Relaxed surfaces of LaY3O6 (Ia-3)

Miller indices refer to the conventional cell with roughly a = 10.8 Å. A slab's termination, or an adsorbate's site, needn't be the most stable one. Unless it was free, the lattice is the bulk crystal's, which may come from another functional.

A (111) slab with OH added as an adsorbate (1 H, 12 La, 73 O and 36 Y atoms, net moment 1 μB), relaxed in r2SCAN with the first 62 atoms held:
122
Lattice="15.2756 0 0 7.6378 13.229 0 0 0 24.0356" pbc="T T F"
O 5.727 3.247 6.698
O 9.6 3.336 6.698
O 7.586 6.646 6.698
O 7.897 0.041 7.03
O 3.725 6.369 7.03
O 11.291 6.818 7.03
O 11.223 0.061 7.147
O 2.079 3.479 7.147
O 9.611 9.689 7.147
O 15.433 6.804 7.22
O 13.452 9.691 7.22
O 16.942 9.963 7.22
La 7.638 4.41 7.324
Y 6.08 1.272 7.621
La 15.371 4.476 7.609
Y 11.134 4.629 7.621
Y 5.699 7.328 7.621
Y 13.326 7.48 7.585
Y 17.41 7.801 7.585
La 11.466 10.908 7.609
La 18.989 11.074 7.609
Y 15.09 11.178 7.585
Y 9.572 1.383 7.733
Y 4.049 4.248 7.733
Y 9.292 7.598 7.733
Y 13.101 0.923 7.972
Y 1.887 1.422 7.972
O 14.99 2.072 8.049
Y 7.926 10.884 7.972
O 21.262 11.946 8.049
O 9.575 12.44 8.049
O 4.03 1.854 8.447
O 11.655 2.563 8.447
O 13.203 5.226 8.405
O 7.229 8.812 8.447
O 19.424 8.821 8.405
O 13.2 12.411 8.405
O 7.55 2.32 8.795
O 9.492 5.379 8.795
O 5.871 5.531 8.795
O 17.131 7.65 9.749
O 13.335 7.797 9.749
O 15.36 11.011 9.749
O 9.638 0.829 10.033
O 15.625 4.436 9.957
O 3.537 4.467 10.033
O 9.738 7.933 10.033
O 11.305 10.708 9.957
O 18.897 11.314 9.957
O 13.363 0.811 10.153
O 1.659 1.251 10.153
O 7.891 11.167 10.153
Y 15 2.34 10.598
Y 13.594 5.589 10.581
Y 18.914 8.978 10.581
Y 21.025 11.82 10.598
Y 13.319 11.891 10.581
Y 9.802 12.298 10.598
La 3.819 2.205 10.768
La 11.457 2.205 10.768
La 7.638 8.819 10.768
La 15.276 8.819 10.768
Y 7.911 2.069 10.939
Y 11.637 8.647 10.941
Y 5.518 5.369 10.965
Y 17.243 5.748 10.96
Y 9.533 5.816 10.965
Y 16.956 12.048 10.95
O 5.982 3.179 11.395
O 9.558 3.561 11.352
O 7.39 6.519 11.441
O 13.281 3.574 11.504
O 20.791 9.725 11.49
O 11.73 13.169 11.507
O 11.65 6.341 11.588
O 19.257 6.928 11.585
O 14.923 13.201 11.576
O 15.202 6.626 11.784
O 17.218 9.848 11.786
O 13.445 10 11.778
O 15.378 2.095 12.738
O 21.051 12.271 12.738
O 9.424 12.062 12.787
O 7.952 8.95 13.021
O 11.293 1.86 13.104
O 3.615 2.558 13.096
O 17.366 5.223 13.137
O 11.146 8.867 13.067
O 17.353 12.433 13.123
O 9.3 5.625 13.322
O 7.927 2.326 13.482
Y 9.811 3.495 13.543
Y 5.766 3.009 13.575
O 5.77 5.221 13.565
Y 7.482 6.867 13.697
Y 3.584 0.117 13.797
Y 13.343 3.076 13.799
Y 5.952 10.06 13.777
Y 16.844 3.145 13.917
Y 15.443 6.476 13.95
La 19.127 6.718 13.93
Y 13.153 9.818 13.936
Y 19.411 13.011 13.917
La 15.177 13.162 13.921
La 11.404 6.653 14.03
Y 17.22 10.147 13.951
Y 9.551 10.131 14.072
La 7.66 13.21 14.162
O 13.581 7.674 14.312
O 17.108 7.942 14.307
O 15.126 10.832 14.312
O 5.554 0.924 14.377
O 11.672 4.376 14.392
O 5.672 7.981 14.393
O 15.031 4.372 14.509
O 19.239 10.842 14.51
O 11.552 11.238 14.539
O 1.918 1.148 14.823
O 13.33 1.09 14.816
O 7.64 11 14.854
O 9.383 7.911 15.195
H 9.199 7.92 16.138

A (111) slab with OH added as an adsorbate (1 H, 12 La, 73 O and 36 Y atoms, net moment 1 μB), relaxed in r2SCAN with the first 62 atoms held:
122
Lattice="15.2756 0 0 7.6378 13.229 0 0 0 24.0356" pbc="T T F"
O 5.727 3.247 6.698
O 9.6 3.336 6.698
O 7.586 6.646 6.698
O 7.897 0.041 7.03
O 3.725 6.369 7.03
O 11.291 6.818 7.03
O 11.223 0.061 7.147
O 2.079 3.479 7.147
O 9.611 9.689 7.147
O 15.433 6.804 7.22
O 13.452 9.691 7.22
O 16.942 9.963 7.22
La 7.638 4.41 7.324
Y 6.08 1.272 7.621
La 15.371 4.476 7.609
Y 11.134 4.629 7.621
Y 5.699 7.328 7.621
Y 13.326 7.48 7.585
Y 17.41 7.801 7.585
La 11.466 10.908 7.609
La 18.989 11.074 7.609
Y 15.09 11.178 7.585
Y 9.572 1.383 7.733
Y 4.049 4.248 7.733
Y 9.292 7.598 7.733
Y 13.101 0.923 7.972
Y 1.887 1.422 7.972
O 14.99 2.072 8.049
Y 7.926 10.884 7.972
O 21.262 11.946 8.049
O 9.575 12.44 8.049
O 4.03 1.854 8.447
O 11.655 2.563 8.447
O 13.203 5.226 8.405
O 7.229 8.812 8.447
O 19.424 8.821 8.405
O 13.2 12.411 8.405
O 7.55 2.32 8.795
O 9.492 5.379 8.795
O 5.871 5.531 8.795
O 17.131 7.65 9.749
O 13.335 7.797 9.749
O 15.36 11.011 9.749
O 9.638 0.829 10.033
O 15.625 4.436 9.957
O 3.537 4.467 10.033
O 9.738 7.933 10.033
O 11.305 10.708 9.957
O 18.897 11.314 9.957
O 13.363 0.811 10.153
O 1.659 1.251 10.153
O 7.891 11.167 10.153
Y 15 2.34 10.598
Y 13.594 5.589 10.581
Y 18.914 8.978 10.581
Y 21.025 11.82 10.598
Y 13.319 11.891 10.581
Y 9.802 12.298 10.598
La 3.819 2.205 10.768
La 11.457 2.205 10.768
La 7.638 8.819 10.768
La 15.276 8.819 10.768
Y 17.233 5.754 10.947
Y 11.642 8.657 10.946
Y 16.952 12.047 10.946
Y 7.913 2.059 10.954
Y 5.464 5.346 10.954
Y 9.535 5.824 10.954
O 5.983 3.157 11.389
O 9.551 3.602 11.389
O 7.381 6.47 11.389
O 13.275 3.575 11.508
O 20.817 9.709 11.508
O 11.734 13.174 11.508
O 11.704 6.352 11.556
O 19.198 6.96 11.556
O 14.924 13.146 11.556
O 15.191 6.629 11.783
O 17.214 9.842 11.783
O 13.421 9.987 11.783
O 15.364 2.083 12.74
O 9.397 12.112 12.74
O 21.066 12.264 12.74
O 11.246 1.863 13.118
O 3.628 2.559 13.117
O 17.338 5.229 13.133
O 8.039 8.809 13.117
O 11.135 8.828 13.132
O 17.355 12.401 13.132
O 7.951 2.176 13.271
O 5.547 5.256 13.271
O 9.416 5.798 13.271
Y 5.899 3.071 13.617
Y 9.666 3.574 13.617
Y 7.347 6.586 13.617
Y 3.618 0.191 13.798
Y 13.304 3.039 13.797
Y 5.994 10.001 13.798
Y 16.831 3.15 13.907
Y 15.457 6.47 13.946
La 11.581 6.561 13.889
La 19.079 6.75 13.888
Y 13.151 9.837 13.946
Y 17.22 10.151 13.946
Y 9.589 10.308 13.907
Y 19.408 12.999 13.907
La 15.167 13.148 13.888
La 0.001 0 14.181
O 13.622 7.689 14.311
O 17.081 7.953 14.311
O 15.124 10.816 14.311
O 5.578 0.993 14.397
O 11.628 4.333 14.397
O 5.709 7.903 14.397
O 14.991 4.371 14.491
O 19.271 10.798 14.491
O 11.565 11.29 14.49
O 13.307 1.074 14.825
O 1.914 1.168 14.826
O 7.693 10.988 14.827
O 7.637 4.41 14.905
H 7.636 4.408 15.866

A (111) slab with OH added as an adsorbate (1 H, 12 La, 73 O and 36 Y atoms, net moment 1 μB), relaxed in r2SCAN with the first 62 atoms held:
122
Lattice="15.2756 0 0 7.6378 13.229 0 0 0 24.0356" pbc="T T F"
O 5.727 3.247 6.698
O 9.6 3.336 6.698
O 7.586 6.646 6.698
O 7.897 0.041 7.03
O 3.725 6.369 7.03
O 11.291 6.818 7.03
O 11.223 0.061 7.147
O 2.079 3.479 7.147
O 9.611 9.689 7.147
O 15.433 6.804 7.22
O 13.452 9.691 7.22
O 16.942 9.963 7.22
La 7.638 4.41 7.324
Y 6.08 1.272 7.621
La 15.371 4.476 7.609
Y 11.134 4.629 7.621
Y 5.699 7.328 7.621
Y 13.326 7.48 7.585
Y 17.41 7.801 7.585
La 11.466 10.908 7.609
La 18.989 11.074 7.609
Y 15.09 11.178 7.585
Y 9.572 1.383 7.733
Y 4.049 4.248 7.733
Y 9.292 7.598 7.733
Y 13.101 0.923 7.972
Y 1.887 1.422 7.972
O 14.99 2.072 8.049
Y 7.926 10.884 7.972
O 21.262 11.946 8.049
O 9.575 12.44 8.049
O 4.03 1.854 8.447
O 11.655 2.563 8.447
O 13.203 5.226 8.405
O 7.229 8.812 8.447
O 19.424 8.821 8.405
O 13.2 12.411 8.405
O 7.55 2.32 8.795
O 9.492 5.379 8.795
O 5.871 5.531 8.795
O 17.131 7.65 9.749
O 13.335 7.797 9.749
O 15.36 11.011 9.749
O 9.638 0.829 10.033
O 15.625 4.436 9.957
O 3.537 4.467 10.033
O 9.738 7.933 10.033
O 11.305 10.708 9.957
O 18.897 11.314 9.957
O 13.363 0.811 10.153
O 1.659 1.251 10.153
O 7.891 11.167 10.153
Y 15 2.34 10.598
Y 13.594 5.589 10.581
Y 18.914 8.978 10.581
Y 21.025 11.82 10.598
Y 13.319 11.891 10.581
Y 9.802 12.298 10.598
La 3.819 2.205 10.768
La 11.457 2.205 10.768
La 7.638 8.819 10.768
La 15.276 8.819 10.768
Y 7.916 2.053 10.949
Y 5.472 5.341 10.924
Y 17.231 5.747 10.944
Y 9.535 5.821 10.941
Y 11.649 8.678 10.934
Y 16.956 12.044 10.962
O 5.981 3.165 11.397
O 9.547 3.595 11.394
O 7.378 6.474 11.387
O 11.702 13.225 11.415
O 13.281 3.573 11.504
O 20.817 9.706 11.503
O 11.647 6.325 11.595
O 19.252 6.922 11.584
O 14.914 13.196 11.559
O 15.208 6.612 11.77
O 17.231 9.831 11.779
O 13.454 9.973 11.784
O 15.371 2.068 12.737
O 21.05 12.261 12.737
O 9.581 12.032 12.858
O 11.128 8.896 13.031
O 11.261 1.855 13.094
O 3.629 2.522 13.108
O 17.354 5.187 13.112
O 8.029 8.794 13.112
O 17.315 12.384 13.145
O 7.905 2.292 13.483
O 5.709 5.172 13.509
O 9.268 5.688 13.499
Y 5.8 3.007 13.572
Y 9.8 3.478 13.571
Y 7.332 6.731 13.568
Y 3.564 0.321 13.694
Y 13.318 3.033 13.8
Y 5.942 10.032 13.804
Y 16.8 3.144 13.93
Y 15.461 6.444 13.93
La 11.521 6.627 13.949
La 19.077 6.688 13.932
La 15.047 12.987 13.909
Y 19.395 13.011 13.917
Y 13.169 9.819 14.001
Y 17.268 10.114 13.955
Y 9.499 10.151 13.993
O 12.798 12.048 13.979
O 13.621 7.641 14.234
La 7.628 13.21 14.214
O 17.122 7.894 14.311
O 11.684 4.385 14.36
O 5.639 7.934 14.38
O 15.223 10.675 14.398
O 15.012 4.354 14.51
O 19.279 10.837 14.533
O 5.501 1.03 14.617
O 13.315 1.067 14.83
O 7.639 10.975 14.835
O 1.879 1.17 14.852
O 11.232 9.826 15.479
H 11.283 10.201 16.362

A (111) slab with OH added as an adsorbate (1 H, 12 La, 73 O and 36 Y atoms, net moment 1 μB), relaxed in r2SCAN with the first 62 atoms held:
122
Lattice="15.2756 0 0 7.6378 13.229 0 0 0 24.0356" pbc="T T F"
O 5.727 3.247 6.698
O 9.6 3.336 6.698
O 7.586 6.646 6.698
O 7.897 0.041 7.03
O 3.725 6.369 7.03
O 11.291 6.818 7.03
O 11.223 0.061 7.147
O 2.079 3.479 7.147
O 9.611 9.689 7.147
O 15.433 6.804 7.22
O 13.452 9.691 7.22
O 16.942 9.963 7.22
La 7.638 4.41 7.324
Y 6.08 1.272 7.621
La 15.371 4.476 7.609
Y 11.134 4.629 7.621
Y 5.699 7.328 7.621
Y 13.326 7.48 7.585
Y 17.41 7.801 7.585
La 11.466 10.908 7.609
La 18.989 11.074 7.609
Y 15.09 11.178 7.585
Y 9.572 1.383 7.733
Y 4.049 4.248 7.733
Y 9.292 7.598 7.733
Y 13.101 0.923 7.972
Y 1.887 1.422 7.972
O 14.99 2.072 8.049
Y 7.926 10.884 7.972
O 21.262 11.946 8.049
O 9.575 12.44 8.049
O 4.03 1.854 8.447
O 11.655 2.563 8.447
O 13.203 5.226 8.405
O 7.229 8.812 8.447
O 19.424 8.821 8.405
O 13.2 12.411 8.405
O 7.55 2.32 8.795
O 9.492 5.379 8.795
O 5.871 5.531 8.795
O 17.131 7.65 9.749
O 13.335 7.797 9.749
O 15.36 11.011 9.749
O 9.638 0.829 10.033
O 15.625 4.436 9.957
O 3.537 4.467 10.033
O 9.738 7.933 10.033
O 11.305 10.708 9.957
O 18.897 11.314 9.957
O 13.363 0.811 10.153
O 1.659 1.251 10.153
O 7.891 11.167 10.153
Y 15 2.34 10.598
Y 13.594 5.589 10.581
Y 18.914 8.978 10.581
Y 21.025 11.82 10.598
Y 13.319 11.891 10.581
Y 9.802 12.298 10.598
La 3.819 2.205 10.768
La 11.457 2.205 10.768
La 7.638 8.819 10.768
La 15.276 8.819 10.768
Y 7.916 2.055 10.95
Y 17.23 5.762 10.933
Y 11.64 8.654 10.949
Y 16.958 12.045 10.94
Y 5.468 5.345 10.957
Y 9.536 5.823 10.95
O 5.95 3.131 11.429
O 9.545 3.601 11.389
O 7.377 6.464 11.391
O 13.277 3.576 11.513
O 20.814 9.719 11.52
O 11.746 13.185 11.506
O 11.704 6.348 11.559
O 19.205 6.955 11.553
O 14.929 13.144 11.562
O 15.19 6.638 11.783
O 17.217 9.837 11.78
O 13.422 9.995 11.786
O 15.36 2.098 12.745
O 9.435 12.105 12.747
O 21.122 12.287 12.745
O 11.264 1.862 13.12
O 17.324 5.229 13.111
O 8.045 8.807 13.116
O 11.147 8.829 13.131
O 17.38 12.397 13.119
O 3.531 2.519 13.204
O 7.965 2.179 13.274
O 5.546 5.237 13.278
O 9.411 5.794 13.277
Y 9.687 3.57 13.617
Y 7.351 6.6 13.613
Y 5.96 3.065 13.665
Y 3.698 0.09 13.766
Y 13.245 3.025 13.808
Y 6.024 9.991 13.812
Y 16.733 3.26 13.901
Y 15.444 6.511 13.946
La 11.576 6.558 13.893
La 19.092 6.756 13.888
Y 13.162 9.829 13.948
Y 17.247 10.157 13.94
Y 9.575 10.278 13.907
Y 19.436 13.01 13.905
La 15.217 13.14 13.888
La 0.01 0.001 14.138
O 13.624 7.701 14.327
O 17.089 7.958 14.311
O 15.14 10.813 14.305
O 5.601 0.976 14.362
O 11.616 4.342 14.43
O 5.704 7.899 14.409
O 14.946 4.416 14.5
O 19.296 10.807 14.483
O 11.57 11.266 14.523
O 13.36 1.057 14.833
O 2.082 1.275 14.779
O 7.71 11.034 14.827
O 7.632 4.382 14.924
H 7.656 4.406 15.884

A (111) slab with OH added as an adsorbate (1 H, 12 La, 73 O and 36 Y atoms, net moment 1 μB), relaxed in HSE06+D4 with the first 62 atoms held:
122
Lattice="15.2756 0 0 7.6378 13.229 0 0 0 24.0356" pbc="T T F"
O 5.727 3.247 6.698
O 9.6 3.336 6.698
O 7.586 6.646 6.698
O 7.897 0.041 7.03
O 3.725 6.369 7.03
O 11.291 6.818 7.03
O 11.223 0.061 7.147
O 2.079 3.479 7.147
O 9.611 9.689 7.147
O 15.433 6.804 7.22
O 13.452 9.691 7.22
O 16.942 9.963 7.22
La 7.638 4.41 7.324
Y 6.08 1.272 7.621
La 15.371 4.476 7.609
Y 11.134 4.629 7.621
Y 5.699 7.328 7.621
Y 13.326 7.48 7.585
Y 17.41 7.801 7.585
La 11.466 10.908 7.609
La 18.989 11.074 7.609
Y 15.09 11.178 7.585
Y 9.572 1.383 7.733
Y 4.049 4.248 7.733
Y 9.292 7.598 7.733
Y 13.101 0.923 7.972
Y 1.887 1.422 7.972
O 14.99 2.072 8.049
Y 7.926 10.884 7.972
O 21.262 11.946 8.049
O 9.575 12.44 8.049
O 4.03 1.854 8.447
O 11.655 2.563 8.447
O 13.203 5.226 8.405
O 7.229 8.812 8.447
O 19.424 8.821 8.405
O 13.2 12.411 8.405
O 7.55 2.32 8.795
O 9.492 5.379 8.795
O 5.871 5.531 8.795
O 17.131 7.65 9.749
O 13.335 7.797 9.749
O 15.36 11.011 9.749
O 9.638 0.829 10.033
O 15.625 4.436 9.957
O 3.537 4.467 10.033
O 9.738 7.933 10.033
O 11.305 10.708 9.957
O 18.897 11.314 9.957
O 13.363 0.811 10.153
O 1.659 1.251 10.153
O 7.891 11.167 10.153
Y 15 2.34 10.598
Y 13.594 5.589 10.581
Y 18.914 8.978 10.581
Y 21.025 11.82 10.598
Y 13.319 11.891 10.581
Y 9.802 12.298 10.598
La 3.819 2.205 10.768
La 11.457 2.205 10.768
La 7.638 8.819 10.768
La 15.276 8.819 10.768
Y 7.924 2.057 10.926
Y 5.466 5.339 10.936
Y 9.531 5.829 10.929
Y 17.23 5.763 10.905
Y 11.64 8.656 10.921
Y 16.959 12.044 10.912
O 5.951 3.127 11.411
O 9.552 3.604 11.363
O 7.371 6.469 11.368
O 13.272 3.574 11.49
O 11.701 6.346 11.533
O 19.211 6.955 11.526
O 20.818 9.72 11.5
O 14.929 13.149 11.534
O 11.749 13.183 11.481
O 15.192 6.642 11.754
O 17.215 9.839 11.751
O 13.423 9.99 11.756
O 15.343 2.1 12.727
O 9.437 12.126 12.726
O 21.124 12.287 12.72
O 11.266 1.862 13.094
O 17.323 5.236 13.076
O 8.05 8.815 13.088
O 11.143 8.834 13.092
O 17.383 12.399 13.08
O 7.977 2.183 13.239
O 3.453 2.457 13.158
O 5.541 5.231 13.248
O 9.406 5.801 13.241
Y 5.986 3.063 13.623
Y 9.692 3.58 13.573
Y 7.346 6.602 13.57
Y 3.709 0.103 13.721
Y 13.24 3.026 13.771
Y 16.717 3.282 13.844
La 11.574 6.563 13.834
La 19.092 6.76 13.832
Y 6.026 9.992 13.776
La 15.219 13.14 13.828
Y 15.445 6.522 13.901
Y 13.157 9.83 13.9
Y 17.247 10.165 13.893
Y 9.58 10.291 13.858
Y 19.435 13.008 13.859
La 15.273 0.003 14.075
O 17.095 7.966 14.248
O 15.137 10.819 14.239
O 5.613 0.982 14.292
O 13.622 7.703 14.262
O 5.701 7.901 14.346
O 11.616 4.352 14.365
O 14.936 4.432 14.438
O 19.295 10.81 14.425
O 11.575 11.27 14.46
O 2.1 1.313 14.744
O 13.36 1.05 14.777
O 7.717 11.046 14.766
O 7.635 4.38 14.873
H 7.653 4.407 15.83

A (111) slab (12 La, 72 O and 36 Y atoms), relaxed in HSE06+D4 with the first 62 atoms held:
120
Lattice="15.2756 0 0 7.6378 13.229 0 0 0 24.0356" pbc="T T F"
O 5.727 3.247 6.698
O 9.6 3.336 6.698
O 7.586 6.646 6.698
O 7.897 0.041 7.03
O 3.725 6.369 7.03
O 11.291 6.818 7.03
O 11.223 0.061 7.147
O 2.079 3.479 7.147
O 9.611 9.689 7.147
O 15.433 6.804 7.22
O 13.452 9.691 7.22
O 16.942 9.963 7.22
La 7.638 4.41 7.324
Y 6.08 1.272 7.621
La 15.371 4.476 7.609
Y 11.134 4.629 7.621
Y 5.699 7.328 7.621
Y 13.326 7.48 7.585
Y 17.41 7.801 7.585
La 11.466 10.908 7.609
La 18.989 11.074 7.609
Y 15.09 11.178 7.585
Y 9.572 1.383 7.733
Y 4.049 4.248 7.733
Y 9.292 7.598 7.733
Y 13.101 0.923 7.972
Y 1.887 1.422 7.972
O 14.99 2.072 8.049
Y 7.926 10.884 7.972
O 21.262 11.946 8.049
O 9.575 12.44 8.049
O 4.03 1.854 8.447
O 11.655 2.563 8.447
O 13.203 5.226 8.405
O 7.229 8.812 8.447
O 19.424 8.821 8.405
O 13.2 12.411 8.405
O 7.55 2.32 8.795
O 9.492 5.379 8.795
O 5.871 5.531 8.795
O 17.131 7.65 9.749
O 13.335 7.797 9.749
O 15.36 11.011 9.749
O 9.638 0.829 10.033
O 15.625 4.436 9.957
O 3.537 4.467 10.033
O 9.738 7.933 10.033
O 11.305 10.708 9.957
O 18.897 11.314 9.957
O 13.363 0.811 10.153
O 1.659 1.251 10.153
O 7.891 11.167 10.153
Y 15 2.34 10.598
Y 13.594 5.589 10.581
Y 18.914 8.978 10.581
Y 21.025 11.82 10.598
Y 13.319 11.891 10.581
Y 9.802 12.298 10.598
La 3.819 2.205 10.768
La 11.457 2.205 10.768
La 7.638 8.819 10.768
La 15.276 8.819 10.768
Y 7.92 2.071 10.916
Y 5.472 5.335 10.916
Y 17.23 5.746 10.927
Y 9.522 5.823 10.916
Y 11.637 8.663 10.927
Y 16.959 12.049 10.927
O 5.977 3.153 11.356
O 9.557 3.599 11.356
O 7.38 6.477 11.356
O 13.274 3.577 11.482
O 20.816 9.707 11.482
O 11.737 13.174 11.482
O 11.651 6.322 11.551
O 19.251 6.929 11.551
O 14.925 13.207 11.551
O 15.193 6.629 11.756
O 17.214 9.843 11.756
O 13.42 9.986 11.756
O 15.358 2.091 12.715
O 9.407 12.112 12.715
O 21.062 12.255 12.715
O 11.248 1.844 13.063
O 3.611 2.566 13.063
O 17.349 5.226 13.092
O 8.055 8.819 13.063
O 11.126 8.82 13.092
O 17.351 12.412 13.092
O 7.928 2.341 13.449
O 5.701 5.193 13.449
O 9.284 5.695 13.449
Y 5.757 2.985 13.522
Y 9.812 3.494 13.522
Y 7.344 6.751 13.522
Y 3.591 0.159 13.766
Y 13.343 3.03 13.766
Y 5.98 10.04 13.766
Y 16.832 3.137 13.868
Y 15.465 6.46 13.903
La 11.56 6.567 13.865
La 19.084 6.728 13.865
Y 13.137 9.835 13.903
Y 17.224 10.163 13.903
Y 9.576 10.312 13.868
Y 19.418 13.008 13.868
La 15.183 13.163 13.865
La 0 0 14.153
O 13.607 7.671 14.246
O 17.104 7.948 14.246
O 15.116 10.839 14.246
O 5.563 0.926 14.32
O 11.692 4.355 14.32
O 5.658 7.948 14.32
O 15.019 4.37 14.448
O 19.257 10.822 14.448
O 11.551 11.266 14.448
O 13.317 1.068 14.774
O 1.905 1.162 14.774
O 7.692 10.998 14.774

A (111) slab (12 La, 72 O and 36 Y atoms), relaxed in RPBE:
120
Lattice="15.4591 0 0 7.7296 13.388 0 0 0 24.1369" pbc="T T F"
O 5.801 3.296 7.946
O 9.704 3.376 7.946
O 7.684 6.717 7.946
O 7.979 0.042 8.274
O 3.776 6.457 8.274
O 11.433 6.889 8.274
O 11.347 0.051 8.405
O 2.1 3.536 8.405
O 9.742 9.801 8.405
O 15.616 6.874 8.455
O 13.604 9.816 8.455
O 17.158 10.087 8.455
La 7.73 4.463 8.569
Y 13.489 7.57 8.841
Y 17.618 7.897 8.841
Y 15.27 11.309 8.841
Y 6.153 1.293 8.885
La 15.55 4.523 8.876
Y 11.263 4.682 8.885
Y 5.773 7.413 8.885
La 11.601 11.048 8.876
La 19.226 11.205 8.876
Y 9.689 1.39 8.978
Y 4.089 4.302 8.978
Y 9.411 7.696 8.978
Y 13.26 0.927 9.239
Y 1.903 1.441 9.239
O 15.159 2.09 9.249
Y 8.026 11.02 9.239
O 21.528 12.083 9.249
O 9.69 12.603 9.249
O 4.077 1.883 9.727
O 11.79 2.589 9.727
O 13.362 5.286 9.684
O 7.322 8.916 9.727
O 19.66 8.929 9.684
O 13.356 12.561 9.684
O 7.626 2.343 10.076
O 9.617 5.433 10.076
O 5.945 5.612 10.076
O 17.326 7.739 11.03
O 13.498 7.902 11.03
O 15.554 11.135 11.03
O 15.813 4.48 11.247
O 11.432 10.841 11.247
O 19.132 11.455 11.247
O 9.755 0.841 11.333
O 3.58 4.519 11.333
O 9.853 8.028 11.333
O 13.53 0.819 11.437
O 1.674 1.261 11.437
O 7.985 11.308 11.437
Y 15.176 2.372 11.914
Y 13.757 5.654 11.877
Y 19.143 9.087 11.877
Y 13.477 12.035 11.877
Y 21.276 11.957 11.914
Y 9.925 12.447 11.914
La 3.865 2.231 12.068
La 11.594 2.231 12.068
La 7.73 8.925 12.068
La 15.459 8.925 12.068
Y 8.012 2.091 12.223
Y 5.534 5.404 12.223
Y 9.642 5.893 12.223
Y 17.441 5.815 12.26
Y 11.775 8.764 12.26
Y 17.161 12.197 12.26
O 6.056 3.202 12.7
O 9.659 3.644 12.7
O 7.474 6.543 12.7
O 13.433 3.622 12.804
O 21.065 9.823 12.804
O 11.879 13.332 12.804
O 11.787 6.396 12.89
O 19.486 7.01 12.89
O 15.105 13.37 12.89
O 15.365 6.716 13.107
O 17.42 9.948 13.107
O 13.593 10.112 13.107
O 15.562 2.12 14.061
O 9.514 12.238 14.061
O 21.301 12.418 14.061
O 11.399 1.874 14.41
O 3.653 2.579 14.41
O 8.137 8.935 14.41
O 17.563 5.289 14.453
O 11.259 8.922 14.453
O 17.556 12.565 14.453
O 8.03 2.372 14.888
Y 5.827 3.021 14.898
Y 9.929 3.536 14.898
O 5.769 5.248 14.888
O 9.39 5.768 14.888
Y 7.433 6.831 14.898
Y 3.641 0.161 15.159
Y 13.499 3.073 15.159
Y 6.048 10.154 15.159
Y 17.036 3.17 15.252
Y 15.648 6.541 15.296
La 11.692 6.645 15.261
La 19.317 6.803 15.261
Y 13.3 9.954 15.296
Y 17.429 10.281 15.296
Y 9.686 10.438 15.252
Y 19.655 13.169 15.252
La 15.368 13.328 15.261
La 0 0 15.568
O 5.63 0.927 15.732
O 11.842 4.412 15.732
O 13.761 7.764 15.682
O 5.718 8.049 15.732
O 17.314 8.035 15.682
O 15.303 10.977 15.682
O 15.209 4.421 15.863
O 19.485 10.961 15.863
O 11.683 11.394 15.863
O 13.484 1.087 16.191
O 1.929 1.167 16.191
O 7.776 11.134 16.191

A (111) slab with H added as an adsorbate (1 H, 12 La, 72 O and 36 Y atoms, net moment 1 μB), relaxed in RPBE with the first 77 atoms held:
121
Lattice="15.4591 0 0 7.7296 13.388 0 0 0 24.1369" pbc="T T F"
O 5.801 3.296 6.696
O 9.704 3.376 6.696
O 7.684 6.717 6.696
O 7.979 0.042 7.024
O 3.776 6.457 7.024
O 11.433 6.889 7.024
O 11.347 0.051 7.155
O 2.1 3.536 7.155
O 15.616 6.874 7.205
O 9.742 9.801 7.155
O 13.604 9.816 7.205
O 17.158 10.087 7.205
La 7.73 4.463 7.319
Y 6.153 1.293 7.635
La 15.55 4.523 7.626
Y 11.263 4.682 7.635
Y 5.773 7.413 7.635
Y 13.489 7.57 7.591
Y 17.618 7.897 7.591
La 11.601 11.048 7.626
La 19.226 11.205 7.626
Y 15.27 11.309 7.591
Y 9.689 1.39 7.728
Y 4.089 4.302 7.728
Y 9.411 7.696 7.728
Y 13.26 0.927 7.989
Y 1.903 1.441 7.989
O 15.159 2.09 7.999
Y 8.026 11.02 7.989
O 21.528 12.083 7.999
O 9.69 12.603 7.999
O 13.362 5.286 8.434
O 19.66 8.929 8.434
O 13.356 12.561 8.434
O 4.077 1.883 8.477
O 11.79 2.589 8.477
O 7.322 8.916 8.477
O 7.626 2.343 8.826
O 9.617 5.433 8.826
O 5.945 5.612 8.826
O 17.326 7.739 9.78
O 13.498 7.902 9.78
O 15.554 11.135 9.78
O 15.813 4.48 9.997
O 11.432 10.841 9.997
O 19.132 11.455 9.997
O 9.755 0.841 10.083
O 3.58 4.519 10.083
O 9.853 8.028 10.083
O 13.53 0.819 10.187
O 1.674 1.261 10.187
O 7.985 11.308 10.187
Y 13.757 5.654 10.627
Y 19.143 9.087 10.627
Y 13.477 12.035 10.627
Y 15.176 2.372 10.664
Y 21.276 11.957 10.664
Y 9.925 12.447 10.664
La 3.865 2.231 10.818
La 11.594 2.231 10.818
La 7.73 8.925 10.818
La 15.459 8.925 10.818
Y 8.012 2.091 10.973
Y 5.534 5.404 10.973
Y 17.441 5.815 11.01
Y 9.642 5.893 10.973
Y 11.775 8.764 11.01
Y 17.161 12.197 11.01
O 6.056 3.202 11.45
O 9.659 3.644 11.45
O 7.474 6.543 11.45
O 13.433 3.622 11.554
O 11.787 6.396 11.64
O 19.486 7.01 11.64
O 21.065 9.823 11.554
O 11.879 13.332 11.554
O 15.105 13.37 11.64
O 15.38 6.713 11.848
O 17.428 9.953 11.857
O 13.614 10.119 11.858
O 15.583 2.109 12.809
O 21.335 12.395 12.824
O 9.472 12.185 12.853
O 11.418 1.876 13.165
O 3.658 2.589 13.164
O 17.567 5.277 13.195
O 8.077 9.038 13.173
O 11.266 8.957 13.154
O 17.573 12.574 13.2
O 9.401 5.751 13.501
O 8.031 2.363 13.624
Y 9.921 3.554 13.64
Y 5.839 3.03 13.655
O 5.803 5.259 13.677
Y 7.471 6.861 13.693
Y 5.974 10.116 13.826
Y 3.657 0.154 13.9
Y 13.475 3.108 13.909
Y 17.049 3.194 14.004
Y 15.63 6.55 14.038
La 19.315 6.765 14.016
Y 9.811 10.317 14.043
Y 17.429 10.27 14.044
Y 19.664 13.182 13.997
La 15.376 13.337 14.009
La 11.628 6.673 14.082
Y 13.342 9.948 14.052
La 15.487 0.08 14.215
O 13.762 7.76 14.397
O 17.314 8.03 14.42
O 5.672 8.071 14.426
O 15.326 10.975 14.436
O 5.633 0.929 14.476
O 11.822 4.419 14.498
O 15.21 4.42 14.599
O 19.493 10.962 14.599
O 11.73 11.406 14.574
O 13.523 1.088 14.911
O 1.918 1.167 14.927
O 7.726 11.104 15.202
H 7.676 10.864 16.141
